Relaxed surfaces of AcYSe3 (Cmcm)

Miller indices refer to the conventional cell with roughly a = 4.2 Å, b = 13.5 Å, c = 10.3 Å. A slab's termination, or an adsorbate's site, needn't be the most stable one. Unless it was free, the lattice is the bulk crystal's, which may come from another functional.

A (011) slab (6 Ac, 18 Se and 6 Y atoms), relaxed in r2SCAN+rVV10 with the first 10 atoms held:
30
Lattice="4.1839 0 0 0 16.8334 0 0 0 27.1737" pbc="T T F"
Se 2.092 6.417 11.958
Se 0 9.945 12.203
Se 0 14.097 12.924
Ac 2.092 3.379 13.615
Y 0 7.551 13.587
Ac 2.092 11.722 13.559
Y 2.092 15.968 13.587
Se 0 1.005 14.249
Se 0 5.157 14.97
Se 2.092 8.685 15.215
Se 0 0.716 8.044
Se 2.092 4.672 7.999
Se 2.092 8.771 8.871
Y 2.092 2.198 9.238
Ac 0 6.138 9.537
Y 0 10.516 9.529
Se 2.092 12.599 9.641
Ac 0 15.077 9.797
Se 2.092 16.822 11.037
Se 0 3.315 11.164
Se 0 11.787 16.01
Se 2.092 15.113 16.136
Ac 0 0.025 17.377
Se 2.092 2.503 17.533
Y 0 4.585 17.644
Ac 0 8.964 17.637
Y 2.092 12.904 17.936
Se 2.092 6.33 18.303
Se 0 14.385 19.13
Se 2.092 10.43 19.174

A (130) slab (8 Ac, 24 Se and 8 Y atoms), relaxed in r2SCAN+rVV10:
40
Lattice="9.1752 0 0 0 10.2065 0 0 0 26.4188" pbc="T T F"
Se 8.971 7.655 7.565
Ac 5.947 7.655 8.156
Se 3.353 5.687 8.456
Se 3.353 9.622 8.456
Y 0.556 5.25 8.779
Y 0.556 10.059 8.779
Se 6.933 0.483 8.881
Se 6.933 4.62 8.881
Se 1.354 2.552 9.161
Ac 4.478 2.552 9.298
Ac 3.06 7.655 10.945
Se 6.11 7.655 11.108
Se 0.529 5.727 11.507
Se 0.529 9.582 11.507
Y 6.878 0.021 11.693
Y 6.878 5.082 11.693
Se 4.101 0.659 11.902
Se 4.101 4.444 11.902
Ac 1.573 2.552 12.305
Se 7.703 2.552 12.401
Se 3.242 7.655 14.018
Ac 0.196 7.655 14.114
Se 6.843 5.762 14.517
Se 6.843 9.548 14.517
Y 4.067 5.124 14.726
Y 4.067 10.185 14.726
Se 1.241 0.624 14.912
Se 1.241 4.479 14.912
Se 4.835 2.552 15.311
Ac 7.885 2.552 15.474
Ac 6.467 7.655 17.121
Se 0.416 7.655 17.258
Se 4.012 5.587 17.537
Se 4.012 9.723 17.537
Y 1.213 0.147 17.64
Y 1.213 4.956 17.64
Se 7.592 0.584 17.963
Se 7.592 4.519 17.963
Ac 4.998 2.552 18.263
Se 1.973 2.552 18.854

A (023) slab (8 Ac, 24 Se and 8 Y atoms), relaxed in r2SCAN+rVV10 with the first 13 atoms held:
40
Lattice="4.1839 0 0 2.092 22.5246 0 0 0 28.5218" pbc="T T F"
Ac 4.184 7.752 11.985
Y 2.092 3.654 12.764
Ac 2.092 22.081 13.543
Se 4.184 11.726 14.005
Se 4.184 15.94 13.966
Se 4.184 5.063 14.162
Y 2.092 17.9 14.28
Se 2.092 8.212 14.399
Se 2.092 1.549 14.556
Se 4.184 19.859 14.595
Ac 2.092 13.719 15.018
Y 4.184 9.621 15.797
Ac 2.092 5.523 16.576
Se 2.092 22.398 7.832
Se 4.184 3.937 8.054
Y 2.092 5.968 8.394
Se 4.184 18.535 8.555
Se 4.184 7.762 8.721
Ac 2.092 1.687 9.031
Y 2.092 20.237 9.468
Ac 4.184 16.444 10.677
Se 2.092 10.148 11.026
Se 2.092 13.997 11.048
Se 2.092 5.761 11.103
Se 4.184 21.591 11.195
Y 4.184 11.947 11.251
Se 4.184 2.173 11.528
Se 2.092 18.346 11.654
Se 2.092 17.569 16.978
Se 2.092 11.118 17.153
Y 2.092 1.407 17.258
Se 4.184 14.468 17.42
Se 4.184 7.482 17.645
Se 2.092 21.92 17.601
Se 4.184 3.238 17.739
Ac 4.184 19.529 17.814
Ac 4.184 12.131 19.235
Y 2.092 15.881 19.198
Se 4.184 17.487 20.116
Se 2.092 13.542 20.778

A (001) slab (8 Ac, 24 Se and 8 Y atoms), relaxed in r2SCAN+rVV10:
40
Lattice="4.1839 0 0 0 13.3863 0 0 0 36.2129" pbc="T T F"
Se 2.092 5.534 7.755
Ac 0 3.6 8.488
Se 2.092 1.349 9.179
Se 0 8.64 9.989
Y 2.092 6.913 10.251
Y 0 13.226 10.52
Se 0 4.82 11.188
Se 2.092 11.533 11.192
Se 0 1.247 12.856
Se 2.092 7.518 13.027
Ac 0 9.789 12.951
Ac 2.092 3.513 13.187
Se 2.092 11.48 14.881
Se 0 4.865 15.122
Y 0 13.372 15.408
Y 2.092 6.787 15.667
Se 2.092 1.897 16.101
Se 0 8.644 16.21
Se 0 12.383 18.003
Ac 0 3.454 18.081
Ac 2.092 10.147 18.132
Se 2.092 5.69 18.21
Se 2.092 1.951 20.003
Se 0 8.59 20.112
Y 0 0.094 20.546
Y 2.092 6.679 20.805
Se 2.092 11.558 21.091
Se 0 4.787 21.332
Ac 0 10.206 23.026
Se 0 0.824 23.186
Ac 2.092 3.096 23.261
Se 2.092 7.94 23.357
Se 0 4.84 25.021
Se 2.092 11.513 25.025
Y 2.092 6.533 25.693
Y 0 0.22 25.962
Se 2.092 1.947 26.224
Se 0 8.042 27.034
Ac 2.092 10.293 27.725
Se 0 12.227 28.458
